Relaxed point defects in SeP2S3Br2Zn8 (P1)

Each is one defect in a periodic cell, named by the atoms that it adds and removes. Nearby atoms may have rearranged, and its site needn't be the most stable one. Unless it was free, the lattice is the bulk crystal's, which may come from another functional.

One Br vacancy (Br7P8S12Se4Zn32, charge +1), relaxed in r2SCAN:
63
Lattice="7.922 6.7919 -6.461 7.9232 -6.7879 6.4666 7.9186 -6.8001 -6.4738" pbc="T T T"
Zn 16.099 -0.953 -10.499
Br 13.831 -2.283 -9.658
S 17.863 -2.243 -9.704
Zn 10.007 -2.029 -7.399
Zn 17.949 -2.031 -7.395
Zn 12.122 0.947 -7.413
Zn 10.034 4.739 -7.389
Zn 13.735 -2.329 -6.916
S 13.83 -4.603 -6.491
Br 9.908 -4.535 -6.483
Br 17.835 -4.537 -6.473
Se 7.919 -1.201 -6.458
Se 15.849 -1.201 -6.453
P 11.872 -1.115 -6.463
Br 9.91 2.255 -6.474
Se 7.936 5.589 -6.462
Zn 11.416 -0.796 -4.271
Zn 11.652 -7.764 -4.199
Zn 19.565 -7.73 -4.204
Zn 13.899 -5.104 -4.247
Zn 5.988 -4.833 -4.165
Zn 16.351 -0.817 -4.127
Zn 5.985 1.937 -4.118
Zn 16.085 -7.746 -4.019
Zn 8.122 -0.986 -4.024
Zn 9.844 -4.511 -3.803
Zn 17.775 -4.513 -3.809
Zn 9.832 2.301 -3.75
S 19.799 -5.596 -3.261
Br 13.84 -9.077 -3.232
S 17.867 -9.031 -3.244
P 7.924 -5.627 -3.249
S 11.874 -5.602 -3.248
P 15.845 -5.604 -3.22
Br 5.925 -2.281 -3.217
S 9.944 -2.243 -3.233
S 17.909 -2.248 -3.242
P 7.93 1.145 -3.233
S 11.874 1.216 -3.241
Zn 15.61 -12.549 -0.964
Zn 7.695 -5.746 -0.982
Zn 4.169 0.924 -0.95
Zn 7.707 1.018 -0.969
Zn 12.102 -5.848 -0.919
Zn 15.623 -5.747 -0.95
Zn 9.999 -2.042 -0.911
Zn 12.134 0.954 -0.923
Zn 13.743 -9.104 -0.546
Zn 5.816 -2.313 -0.512
Zn 13.742 -2.318 -0.164
S 13.845 -11.361 -0.02
P 11.885 -7.916 -0.004
S 5.921 -4.573 -0.018
S 13.839 -4.585 0.019
Br 9.909 -4.526 0
Se 7.919 -1.201 0.031
P 3.955 -1.124 0.007
P 11.861 -1.109 -0.01
Zn 11.723 -7.755 2.269
Zn 5.983 -4.818 2.291
Zn 9.844 -4.499 2.72
P 7.902 -5.619 3.24
S 11.869 -5.605 3.212

One Br vacancy (Br7P8S12Se4Zn32, charge -1), relaxed in r2SCAN:
63
Lattice="7.922 6.7919 -6.461 7.9232 -6.7879 6.4666 7.9186 -6.8001 -6.4738" pbc="T T T"
Zn 16.059 -0.98 -10.487
Br 13.877 -2.286 -9.698
S 17.865 -2.252 -9.725
Zn 17.983 -2.021 -7.411
Zn 12.064 0.873 -7.4
Zn 10.042 4.858 -7.396
Zn 11.471 -5.285 -7.204
Zn 10.385 -2.964 -7.238
Zn 13.8 -2.286 -6.851
S 13.813 -4.553 -6.466
Br 17.837 -4.52 -6.482
Se 8.116 -1.382 -6.512
P 11.835 -1.208 -6.505
Se 15.897 -1.12 -6.477
Br 9.923 2.305 -6.469
Se 7.916 5.629 -6.456
Zn 11.612 -7.724 -4.268
Zn 19.578 -7.792 -4.197
Zn 5.982 -4.813 -4.167
Zn 13.953 -4.844 -4.184
Zn 11.694 -0.958 -4.246
Zn 8.154 -0.975 -4.126
Zn 5.961 1.939 -4.147
Zn 16.148 -7.793 -3.999
Zn 16.108 -0.941 -4.038
Zn 17.775 -4.524 -3.736
Zn 9.834 2.259 -3.741
Zn 9.877 -4.49 -3.544
Br 13.81 -9.066 -3.26
P 7.924 -5.623 -3.271
S 19.809 -5.624 -3.267
S 17.915 -9.06 -3.192
P 15.859 -5.666 -3.222
S 11.899 -5.598 -3.234
Br 5.908 -2.295 -3.234
Br 13.878 -2.285 -3.209
S 9.96 -2.213 -3.229
S 17.878 -2.236 -3.248
P 7.907 1.124 -3.25
S 11.881 1.178 -3.25
Zn 7.615 -5.67 -0.991
Zn 7.57 1.018 -0.988
Zn 12.167 -5.857 -0.917
Zn 15.691 -5.902 -0.948
Zn 9.999 -1.975 -0.912
Zn 12.104 0.958 -0.912
Zn 13.844 -9.05 -0.466
Zn 13.753 -2.346 -0.514
Zn 5.694 -2.142 -0.515
Br 9.906 -4.511 -0.051
P 3.882 -0.802 -0.066
S 13.85 -11.351 -0.026
P 11.922 -7.924 -0.003
S 13.92 -4.608 -0.017
S 5.809 -4.486 -0.048
Se 7.897 -1.191 0.033
P 11.897 -1.124 0
Zn 11.667 -7.705 2.262
Zn 5.971 -4.79 2.275
Zn 9.893 -4.485 2.697
P 7.926 -5.593 3.18
S 11.871 -5.598 3.209
Zn 7.624 -5.767 5.426

One S vacancy (Br8P8S11Se4Zn32, charge +2), relaxed in r2SCAN:
63
Lattice="7.922 6.7919 -6.461 7.9232 -6.7879 6.4666 7.9186 -6.8001 -6.4738" pbc="T T T"
Zn 16.11 -0.996 -10.568
S 17.817 -2.31 -9.664
Br 13.838 -2.25 -9.704
Zn 15.655 -5.776 -7.435
Zn 10.003 -1.971 -7.43
Zn 12.115 0.963 -7.393
Zn 10.004 4.757 -7.418
Zn 12.122 -5.832 -7.345
Zn 17.899 -2.036 -7.349
Zn 13.734 -2.25 -7.066
Br 9.9 -4.511 -6.451
S 13.869 -4.515 -6.539
Se 15.834 -1.183 -6.452
P 11.868 -1.107 -6.498
Br 17.818 -4.529 -6.446
Br 9.907 2.277 -6.446
Zn 11.692 -8.416 -4.361
Zn 14.431 -4.495 -4.366
Zn 11.659 -0.913 -4.253
Zn 19.565 -7.753 -4.212
Zn 5.955 -4.904 -4.169
Zn 16.092 -7.777 -4.074
Zn 8.127 -0.933 -4.054
Zn 9.3 -4.184 -4
Zn 16.103 -0.954 -4.031
Zn 5.998 2.05 -4.046
Zn 17.802 -4.55 -3.719
Zn 9.845 2.211 -3.742
S 17.859 -9.04 -3.255
S 11.896 1.186 -3.257
Br 13.823 -9.096 -3.2
P 7.887 -5.711 -3.222
P 15.875 -5.689 -3.18
S 19.802 -5.631 -3.243
Br 5.935 -2.324 -3.246
Br 13.811 -2.321 -3.227
S 17.849 -2.272 -3.246
S 9.951 -2.184 -3.245
S 3.965 1.165 -3.21
P 7.909 1.154 -3.218
Zn 7.678 -5.747 -0.949
Zn 15.614 -5.729 -0.911
Zn 10.007 -1.975 -0.92
Zn 12.111 0.971 -0.935
Zn 5.841 -2.323 -0.606
Zn 13.763 -9.122 -0.485
Zn 13.725 -2.263 -0.495
Zn 12.08 -5.792 -0.212
P 3.972 -1.135 -0.053
S 13.844 -11.375 -0.009
P 11.868 -7.984 0.027
Se 15.834 -7.978 -0.001
S 5.923 -4.555 -0.017
Br 9.919 -4.503 0.002
Se 7.908 -1.203 0.008
Se 15.853 -1.197 -0.014
P 11.867 -1.085 -0.006
S 13.89 -4.504 0.067
Zn 11.674 -7.803 2.322
Zn 6.004 -4.854 2.289
Zn 9.851 -4.515 2.795
P 7.921 -5.64 3.228
Zn 7.66 -5.766 5.48

One S vacancy (Br8P8S11Se4Zn32, charge -2), relaxed in r2SCAN:
63
Lattice="7.922 6.7919 -6.461 7.9232 -6.7879 6.4666 7.9186 -6.8001 -6.4738" pbc="T T T"
Zn 16.087 -0.901 -10.487
Br 13.773 -2.274 -9.745
S 17.858 -2.172 -9.668
Zn 12.134 0.885 -7.467
Zn 12.036 -5.843 -7.361
Zn 10.031 -2.014 -7.443
Zn 17.966 -2.018 -7.344
Zn 10.015 4.745 -7.345
Zn 13.717 -2.366 -6.958
Br 9.908 -4.526 -6.532
Br 9.906 2.248 -6.473
S 13.812 -4.616 -6.427
Br 17.829 -4.522 -6.446
Se 15.827 -1.253 -6.445
P 11.887 -1.129 -6.444
Se 7.9 5.574 -6.427
Se 7.993 -1.209 -6.333
Zn 19.455 -7.813 -4.443
Zn 16.088 -7.783 -4.176
Zn 11.639 -7.668 -4.182
Zn 11.26 -0.719 -4.228
Zn 5.972 1.968 -4.155
Zn 5.983 -4.812 -4.087
Zn 13.862 -4.848 -4.069
Zn 16.022 -1.008 -4.009
Zn 8.889 -0.739 -3.938
Zn 17.746 -4.531 -3.734
Zn 9.818 2.352 -3.629
S 17.851 -9.075 -3.296
S 19.766 -5.696 -3.336
S 11.928 1.393 -3.251
Br 13.906 -9.035 -3.212
P 15.834 -5.695 -3.249
P 7.936 -5.594 -3.203
S 11.826 -5.588 -3.181
Br 5.832 -2.336 -3.186
Br 13.825 -2.321 -3.245
S 17.841 -2.257 -3.207
S 3.967 1.146 -3.224
P 7.887 1.207 -3.198
Zn 9.737 -4.127 -2.931
Zn 10.168 -2.049 -1.863
Zn 15.62 -5.837 -0.967
Zn 12.187 0.94 -0.975
Zn 15.66 -12.546 -0.936
Zn 12.12 -5.889 -0.894
Zn 7.656 -5.796 -0.943
Zn 7.647 0.987 -0.937
Zn 13.695 -2.313 -0.569
Zn 5.862 -2.261 -0.528
Zn 13.83 -9.117 -0.438
P 11.741 -1.177 -0.27
Se 8.035 -1.267 -0.13
S 13.867 -11.392 0.03
P 11.933 -7.96 0.039
S 5.892 -4.561 -0.03
S 13.855 -4.58 -0.013
P 3.958 -1.127 0.034
Br 9.9 -4.765 0.174
Zn 11.702 -7.808 2.314
Zn 6.028 -4.764 2.29
Zn 9.836 -4.589 2.729
P 7.887 -5.675 3.26

One S vacancy (Br8P8S11Se4Zn32, charge +1, atomic moments summing to 0.3 μB), relaxed in r2SCAN:
63
Lattice="7.922 6.7919 -6.461 7.9232 -6.7879 6.4666 7.9186 -6.8001 -6.4738" pbc="T T T"
Zn 16.11 -0.994 -10.531
Br 13.834 -2.273 -9.698
S 17.872 -2.269 -9.7
Zn 15.628 -5.759 -7.429
Zn 10.016 -1.981 -7.41
Zn 17.895 -2.038 -7.389
Zn 12.123 0.962 -7.4
Zn 10.013 4.765 -7.391
Zn 13.726 -2.291 -7.03
S 13.836 -4.55 -6.504
Br 9.91 -4.52 -6.478
Br 17.817 -4.526 -6.457
Se 7.916 -1.197 -6.453
Se 15.83 -1.192 -6.454
P 11.877 -1.1 -6.473
Br 9.906 2.271 -6.456
Se 7.924 5.593 -6.463
Zn 11.702 -7.927 -4.227
Zn 19.571 -7.74 -4.202
Zn 5.983 -4.866 -4.159
Zn 14.022 -4.776 -4.226
Zn 11.672 -0.932 -4.21
Zn 6 2.007 -4.086
Zn 16.075 -7.778 -4.046
Zn 8.156 -0.969 -4.027
Zn 16.083 -0.972 -4.025
Zn 9.685 -4.417 -3.886
Zn 17.754 -4.529 -3.734
Zn 9.858 2.249 -3.745
S 19.793 -5.604 -3.251
Br 13.823 -9.087 -3.222
S 17.863 -9.035 -3.246
P 7.926 -5.682 -3.238
P 15.829 -5.673 -3.205
Br 5.927 -2.3 -3.23
Br 13.819 -2.334 -3.226
S 17.859 -2.254 -3.235
S 9.97 -2.239 -3.246
P 7.929 1.149 -3.222
S 11.893 1.191 -3.244
Zn 7.686 -5.754 -0.967
Zn 15.602 -5.749 -0.937
Zn 10.022 -1.985 -0.932
Zn 4.189 0.966 -0.919
Zn 12.114 0.971 -0.923
Zn 5.819 -2.307 -0.551
Zn 13.76 -9.115 -0.529
Zn 12.088 -5.81 -0.512
Zn 13.728 -2.278 -0.515
S 13.847 -11.363 -0.007
P 11.864 -7.975 -0.009
S 5.929 -4.555 -0.013
Br 9.926 -4.515 -0.012
S 13.868 -4.525 0.036
Se 7.92 -1.199 0.01
P 3.96 -1.103 -0.013
P 11.874 -1.09 0.004
Zn 11.664 -7.779 2.279
Zn 5.994 -4.83 2.304
Zn 9.846 -4.512 2.767
P 7.917 -5.641 3.225
S 11.881 -5.618 3.219
Zn 7.668 -5.762 5.486

One Se vacancy (Br8P8S12Se3Zn32, charge +2), relaxed in r2SCAN:
63
Lattice="7.922 6.7919 -6.461 7.9232 -6.7879 6.4666 7.9186 -6.8001 -6.4738" pbc="T T T"
Zn 16.082 -0.995 -10.495
Br 13.817 -2.296 -9.669
S 17.879 -2.248 -9.698
Zn 10.448 -2.297 -7.576
Zn 15.62 -5.686 -7.419
Zn 17.931 -1.96 -7.392
Zn 12.117 0.965 -7.431
Zn 10.032 4.802 -7.415
Zn 13.735 -2.277 -6.961
Br 9.863 -4.485 -6.479
S 13.82 -4.542 -6.491
Br 17.855 -4.495 -6.486
Se 15.841 -1.187 -6.451
Se 7.941 5.589 -6.451
P 11.865 -1.059 -6.416
Br 9.887 2.266 -6.446
Zn 11.628 -7.739 -4.216
Zn 19.609 -7.739 -4.202
Zn 5.99 -4.88 -4.156
Zn 13.906 -4.814 -4.185
Zn 11.655 -0.971 -4.142
Zn 5.962 1.988 -4.123
Zn 16.077 -7.777 -3.981
Zn 16.088 -0.985 -4.031
Zn 17.783 -4.514 -3.815
Zn 9.842 -4.561 -3.728
Zn 9.877 2.283 -3.712
Zn 8.127 -1.006 -3.385
S 17.875 -9.086 -3.297
S 11.892 -5.604 -3.281
P 15.85 -5.628 -3.271
S 19.795 -5.601 -3.261
S 17.88 -2.26 -3.25
S 11.881 1.18 -3.25
Br 13.853 -9.099 -3.207
P 7.918 -5.668 -3.246
Br 5.945 -2.298 -3.244
S 9.969 -2.288 -3.198
Br 13.829 -2.301 -3.21
P 7.915 1.209 -3.24
Zn 15.638 -5.141 -1.107
Zn 7.682 -5.757 -0.979
Zn 12.127 -5.823 -0.994
Zn 10.02 -2.076 -0.852
Zn 4.217 0.936 -0.934
Zn 12.096 0.919 -0.94
Zn 13.287 -9.386 -0.751
Zn 5.826 -2.307 -0.462
Zn 13.738 -2.253 -0.517
S 13.862 -11.412 -0.021
P 11.892 -7.848 0.018
S 5.912 -4.568 -0.023
Br 9.916 -4.554 -0.013
S 13.797 -4.523 0.016
Se 7.925 -1.156 0.042
P 3.959 -1.112 0.002
P 11.866 -1.115 0.014
Zn 11.663 -7.756 2.292
Zn 5.991 -4.88 2.277
Zn 9.854 -4.575 2.657
P 7.922 -5.651 3.198
S 11.889 -5.614 3.217
Zn 7.697 -5.8 5.446

One Se vacancy (Br8P8S12Se3Zn32, charge -2), relaxed in r2SCAN:
63
Lattice="7.922 6.7919 -6.461 7.9232 -6.7879 6.4666 7.9186 -6.8001 -6.4738" pbc="T T T"
Zn 16.1 -0.966 -10.488
Br 13.848 -2.322 -9.718
S 17.864 -2.275 -9.674
Zn 12.058 -5.79 -7.409
Zn 20.106 -5.845 -7.355
Zn 10.022 4.823 -7.393
Zn 18.07 -2.07 -7.347
Zn 9.562 -1.132 -7.293
Zn 12.143 0.934 -7.346
Zn 13.684 -2.291 -7.036
S 13.874 -4.568 -6.573
Br 17.841 -4.573 -6.51
P 11.776 -1.15 -6.489
Se 15.875 -1.234 -6.467
Br 9.893 -4.532 -6.45
Br 10.079 2.407 -6.45
Se 7.9 5.584 -6.439
Zn 7.983 -1.15 -4.588
Zn 11.676 -7.779 -4.182
Zn 19.474 -7.786 -4.224
Zn 13.884 -4.835 -4.239
Zn 11.641 -0.929 -4.215
Zn 6.025 1.874 -4.229
Zn 16.048 -7.732 -4.124
Zn 5.978 -4.881 -4.135
Zn 16.024 -0.938 -4.035
Zn 9.849 -4.497 -3.801
Zn 9.828 2.241 -3.753
Zn 17.753 -4.529 -3.74
P 7.954 0.958 -3.424
Br 13.832 -9.051 -3.274
S 11.88 -5.618 -3.25
P 15.796 -5.611 -3.305
S 9.887 -2.219 -3.341
S 17.78 -8.957 -3.156
S 19.777 -5.663 -3.242
P 7.935 -5.639 -3.21
Br 13.801 -2.274 -3.248
S 17.796 -2.228 -3.244
S 11.89 1.191 -3.213
Br 5.584 -2.447 -3.008
Zn 7.646 0.937 -1.154
Zn 15.883 -6.126 -1.011
Zn 10.022 -1.997 -1.041
Zn 15.63 -12.507 -0.904
Zn 12.239 -5.926 -0.939
Zn 7.752 -5.756 -0.935
Zn 13.749 -2.42 -0.489
Zn 5.761 -2.341 -0.466
S 14.02 -4.69 -0.09
Se 7.916 -1.229 -0.068
S 13.867 -11.312 0.038
P 12.054 -7.983 0.027
S 5.966 -4.599 0.041
Br 9.96 -4.528 0.006
P 11.893 -1.16 -0.019
P 3.945 -1.052 0.017
Zn 14.243 -8.873 0.428
Zn 11.584 -7.711 2.256
Zn 5.993 -4.749 2.383
Zn 9.815 -4.418 2.794
S 11.866 -5.559 3.195
P 7.917 -5.619 3.277

One Se vacancy (Br8P8S12Se3Zn32, charge +1, atomic moments summing to 0.3 μB), relaxed in r2SCAN:
63
Lattice="7.922 6.7919 -6.461 7.9232 -6.7879 6.4666 7.9186 -6.8001 -6.4738" pbc="T T T"
Zn 16.093 -0.993 -10.496
Br 13.821 -2.296 -9.684
S 17.882 -2.257 -9.69
Zn 15.614 -5.73 -7.45
Zn 9.994 -2.062 -7.422
Zn 17.982 -1.999 -7.374
Zn 12.105 0.951 -7.415
Zn 10.012 4.781 -7.417
Zn 13.688 -2.294 -6.984
S 13.836 -4.558 -6.483
Br 9.88 -4.497 -6.473
Br 17.837 -4.522 -6.484
Se 15.838 -1.219 -6.467
P 11.8 -1.094 -6.454
Br 9.872 2.25 -6.466
Se 7.927 5.582 -6.45
Zn 11.648 -7.755 -4.211
Zn 19.578 -7.755 -4.197
Zn 5.998 -4.87 -4.183
Zn 13.911 -4.818 -4.163
Zn 11.641 -0.949 -4.178
Zn 5.948 1.984 -4.123
Zn 16.054 -7.796 -4.032
Zn 16.087 -0.979 -4.046
Zn 9.844 -4.569 -3.754
Zn 17.791 -4.516 -3.788
Zn 9.872 2.28 -3.729
Zn 8.136 -1.015 -3.63
P 15.86 -5.654 -3.276
S 11.891 -5.616 -3.266
S 19.807 -5.61 -3.262
S 17.887 -2.247 -3.26
P 7.913 1.188 -3.27
Br 13.862 -9.084 -3.237
S 17.844 -9.052 -3.249
P 7.914 -5.666 -3.24
Br 5.955 -2.29 -3.247
S 9.962 -2.289 -3.222
Br 13.819 -2.291 -3.22
S 11.88 1.183 -3.242
Zn 7.681 -5.775 -0.972
Zn 12.119 -5.84 -0.955
Zn 15.625 -5.46 -1.049
Zn 10.033 -2.053 -0.88
Zn 4.197 0.949 -0.917
Zn 12.12 0.971 -0.916
Zn 13.838 -9.085 -0.578
Zn 5.816 -2.315 -0.489
Zn 13.739 -2.293 -0.515
S 13.87 -11.336 -0.026
P 11.968 -7.902 -0.008
S 5.912 -4.579 -0.014
S 13.828 -4.558 0.015
Br 9.911 -4.543 -0.001
Se 7.923 -1.18 0
P 3.946 -1.12 -0.005
P 11.887 -1.099 0.009
Zn 11.669 -7.73 2.254
Zn 5.993 -4.855 2.302
Zn 9.826 -4.533 2.708
P 7.913 -5.66 3.23
S 11.866 -5.605 3.227
Zn 7.691 -5.768 5.497

One P vacancy (Br8P7S12Se4Zn32, charge +3), relaxed in r2SCAN:
63
Lattice="7.922 6.7919 -6.461 7.9232 -6.7879 6.4666 7.9186 -6.8001 -6.4738" pbc="T T T"
Zn 16.139 -0.933 -10.53
Br 13.808 -2.268 -9.693
S 17.862 -2.244 -9.703
Zn 9.401 -2.429 -7.632
Zn 12.023 1.699 -7.623
Zn 14.395 -2.694 -7.358
Zn 17.955 -1.961 -7.406
Zn 9.993 4.822 -7.42
Zn 19.993 -5.715 -7.283
S 13.795 -4.641 -6.486
Br 9.976 -4.495 -6.478
Br 17.798 -4.506 -6.483
Br 9.946 2.191 -6.453
Se 7.918 5.598 -6.455
Se 7.921 -1.138 -6.403
Se 15.838 -1.128 -6.433
Zn 19.559 -7.704 -4.25
Zn 11.661 -7.773 -4.209
Zn 13.908 -4.888 -4.152
Zn 6.038 -4.755 -4.189
Zn 5.987 1.895 -4.188
Zn 16.049 -7.763 -4.046
Zn 8.194 -0.966 -3.956
Zn 16.096 -0.95 -3.977
Zn 17.729 -4.478 -3.842
Zn 9.892 -4.573 -3.692
Zn 9.834 2.289 -3.672
S 17.892 -9.06 -3.314
P 7.922 -5.624 -3.268
S 11.9 -5.639 -3.26
P 15.859 -5.64 -3.264
S 19.796 -5.56 -3.335
Br 13.847 -2.291 -3.259
Br 13.852 -9.078 -3.22
Br 5.925 -2.288 -3.208
S 9.935 -2.293 -3.206
S 17.865 -2.243 -3.246
P 7.916 1.161 -3.225
S 11.89 1.264 -3.181
Zn 11.759 -0.979 -2.999
Zn 7.666 -5.72 -1.026
Zn 15.6 -5.726 -1.019
Zn 4.184 0.874 -1.018
Zn 7.679 0.96 -0.968
Zn 12.147 -5.855 -0.945
Zn 9.958 -2.138 -0.841
Zn 13.728 -9.088 -0.535
Zn 5.817 -2.303 -0.522
Zn 13.76 -2.318 -0.463
P 11.865 -1.098 -0.072
S 13.881 -11.33 -0.021
P 11.888 -7.897 0.001
S 5.915 -4.593 0.028
Br 9.91 -4.567 -0.005
S 13.856 -4.566 -0.015
Se 7.909 -1.231 0.027
P 3.942 -1.141 -0.003
Zn 11.664 -7.768 2.26
Zn 5.997 -4.794 2.378
Zn 9.876 -4.561 2.635
P 7.937 -5.612 3.222
S 11.887 -5.62 3.174
Zn 7.664 -5.779 5.475

One P vacancy (Br8P7S12Se4Zn32, charge -3), relaxed in r2SCAN:
63
Lattice="7.922 6.7919 -6.461 7.9232 -6.7879 6.4666 7.9186 -6.8001 -6.4738" pbc="T T T"
Zn 14.084 1.121 -10.598
S 17.708 -2.25 -9.697
Br 13.673 -2.384 -9.648
Zn 17.945 -1.926 -7.481
Zn 9.997 4.874 -7.474
Zn 12.079 -5.833 -7.39
Zn 15.608 -5.781 -7.398
Zn 10 -2.03 -7.372
Zn 12.107 0.93 -7.359
Zn 13.753 -2.302 -7.003
Br 9.897 -4.472 -6.674
Se 15.817 -1.055 -6.617
Br 9.953 2.277 -6.472
S 13.848 -4.571 -6.44
Br 17.832 -4.534 -6.438
Se 7.902 -1.193 -6.414
P 11.867 -1.138 -6.427
Zn 10.768 -7.164 -4.346
Zn 8.311 -6.7 -4.344
Zn 19.549 -7.804 -4.191
Zn 11.563 -1.057 -4.159
Zn 16.131 -0.941 -4.208
Zn 13.927 -4.816 -4.107
Zn 6.054 1.987 -4.056
Zn 16.003 -7.809 -3.986
Zn 8.144 -1.056 -3.95
Zn 17.795 -4.556 -3.772
Zn 9.881 2.326 -3.604
Br 13.86 -2.258 -3.252
S 17.866 -2.262 -3.305
S 11.907 1.137 -3.28
Br 13.901 -9.155 -3.228
S 17.829 -9.033 -3.22
P 15.865 -5.656 -3.223
S 19.782 -5.664 -3.222
S 9.879 -2.425 -3.222
S 4.015 1.119 -3.24
P 7.98 1.098 -3.191
S 12.002 -5.515 -3.06
Zn 9.622 -5 -3.095
Br 5.912 -2.285 -3.132
Zn 7.892 -5.495 -1.439
Zn 12.193 0.956 -0.961
Zn 15.697 -5.735 -0.939
Zn 10 -2.034 -0.943
Zn 12.277 -5.883 -0.822
Zn 13.749 -9.176 -0.579
Zn 13.729 -2.297 -0.499
Zn 5.688 -2.274 -0.396
S 5.949 -4.557 -0.112
Se 15.821 -1.188 -0.067
S 13.882 -11.402 -0.014
P 11.91 -7.963 0.014
P 11.854 -1.088 -0.01
S 13.965 -4.546 0.078
Se 7.888 -1.224 0.05
P 3.844 -1.033 0.111
Br 10.233 -4.408 0.231
Zn 6.03 -4.837 2.21
Zn 11.771 -7.837 2.291
Zn 9.914 -4.52 2.754
P 7.957 -5.653 3.129
Zn 7.656 -5.773 5.377

One P vacancy (Br8P7S12Se4Zn32, charge +2, atomic moments summing to 0.5 μB), relaxed in r2SCAN:
63
Lattice="7.922 6.7919 -6.461 7.9232 -6.7879 6.4666 7.9186 -6.8001 -6.4738" pbc="T T T"
Zn 16.105 -0.95 -10.515
Br 13.822 -2.282 -9.695
S 17.856 -2.23 -9.7
Zn 12.012 1.954 -7.655
Zn 14.502 -2.776 -7.399
Zn 17.953 -1.955 -7.404
Zn 9.994 4.773 -7.416
Zn 20.01 -5.659 -7.311
S 13.777 -4.668 -6.479
Br 9.978 -4.526 -6.471
Br 17.799 -4.504 -6.486
Se 7.922 5.59 -6.454
Se 7.923 -1.125 -6.408
Se 15.844 -1.131 -6.438
Br 9.879 2.197 -6.415
Zn 19.608 -7.712 -4.313
Zn 11.662 -7.766 -4.206
Zn 6.004 -4.765 -4.163
Zn 5.99 1.913 -4.184
Zn 13.911 -4.885 -4.147
Zn 16.083 -7.775 -4.03
Zn 8.188 -0.97 -3.956
Zn 16.067 -0.976 -3.976
Zn 17.742 -4.483 -3.832
Zn 9.87 -4.567 -3.688
Zn 9.831 2.298 -3.666
S 17.907 -9.078 -3.316
P 7.907 -5.632 -3.267
S 11.892 -5.635 -3.252
P 15.864 -5.647 -3.268
S 19.787 -5.551 -3.31
Br 13.891 -2.338 -3.304
Br 13.855 -9.06 -3.215
Br 5.942 -2.264 -3.211
S 9.927 -2.299 -3.244
S 17.86 -2.242 -3.248
P 7.911 1.164 -3.216
S 11.882 1.296 -3.2
Zn 11.77 -0.978 -2.783
Zn 17.238 -9.277 -1.204
Zn 7.661 -5.73 -1.023
Zn 15.597 -5.716 -1.02
Zn 4.172 0.85 -1.016
Zn 7.662 0.952 -0.962
Zn 12.142 -5.858 -0.94
Zn 9.937 -2.141 -0.883
Zn 13.744 -9.076 -0.519
Zn 5.826 -2.313 -0.515
Zn 13.771 -2.318 -0.533
P 11.876 -1.082 -0.204
S 13.898 -11.32 -0.001
P 11.89 -7.903 0.007
Br 9.921 -4.562 -0.01
S 13.846 -4.558 -0.018
P 3.938 -1.163 -0.002
Se 7.914 -1.232 0.037
S 5.947 -4.588 0.051
Zn 11.662 -7.772 2.267
Zn 5.996 -4.792 2.388
Zn 9.861 -4.564 2.655
P 7.93 -5.632 3.235
S 11.886 -5.622 3.177
Zn 7.679 -5.777 5.492

One P vacancy (Br8P7S12Se4Zn32, charge -2, atomic moments summing to 0.5 μB), relaxed in r2SCAN:
63
Lattice="7.922 6.7919 -6.461 7.9232 -6.7879 6.4666 7.9186 -6.8001 -6.4738" pbc="T T T"
Zn 14.054 1.081 -10.731
S 17.655 -2.082 -9.743
Br 13.651 -2.41 -9.629
Zn 17.935 -1.913 -7.46
Zn 10.027 4.817 -7.464
Zn 12.084 -5.825 -7.376
Zn 15.615 -5.744 -7.407
Zn 10.009 -2.059 -7.361
Zn 12.143 0.919 -7.402
Zn 13.722 -2.303 -6.997
Br 9.913 -4.527 -6.588
Se 15.817 -1.078 -6.605
Br 17.833 -4.497 -6.471
Br 9.944 2.285 -6.461
Se 7.969 5.601 -6.501
S 13.843 -4.562 -6.436
Se 7.921 -1.194 -6.405
P 11.856 -1.119 -6.42
Zn 19.537 -7.794 -4.175
Zn 11.383 -7.564 -4.241
Zn 8.213 -6.911 -4.154
Zn 11.547 -1.015 -4.154
Zn 16.12 -0.937 -4.185
Zn 13.888 -4.801 -4.102
Zn 5.992 1.978 -4.089
Zn 15.994 -7.792 -3.995
Zn 8.145 -0.994 -3.94
Zn 17.762 -4.554 -3.765
Zn 9.815 2.412 -3.701
S 17.856 -2.26 -3.307
S 11.849 1.207 -3.287
Br 13.842 -9.128 -3.231
S 17.804 -9.033 -3.212
S 11.889 -5.563 -3.154
P 15.825 -5.647 -3.216
S 19.774 -5.641 -3.241
S 9.864 -2.392 -3.209
Br 5.941 -2.282 -3.184
Br 13.826 -2.263 -3.227
S 3.976 1.116 -3.231
P 7.948 1.169 -3.205
Zn 9.476 -4.92 -3.066
Zn 7.944 -5.529 -1.267
Zn 12.183 0.981 -0.97
Zn 12.227 -5.867 -0.877
Zn 15.668 -5.747 -0.932
Zn 10.036 -1.989 -0.938
Zn 13.77 -9.159 -0.527
Zn 5.801 -2.302 -0.535
Zn 13.772 -2.269 -0.478
S 5.986 -4.577 -0.121
S 13.907 -11.406 -0.022
P 11.912 -7.946 -0.004
S 13.922 -4.544 0.039
Se 7.924 -1.193 0.036
P 3.944 -1.098 0.018
P 11.891 -1.064 0.007
Br 10.207 -4.405 0.217
Zn 5.994 -4.836 2.219
Zn 11.735 -7.816 2.274
Zn 9.887 -4.519 2.756
P 7.926 -5.645 3.139
Zn 7.705 -5.789 5.398
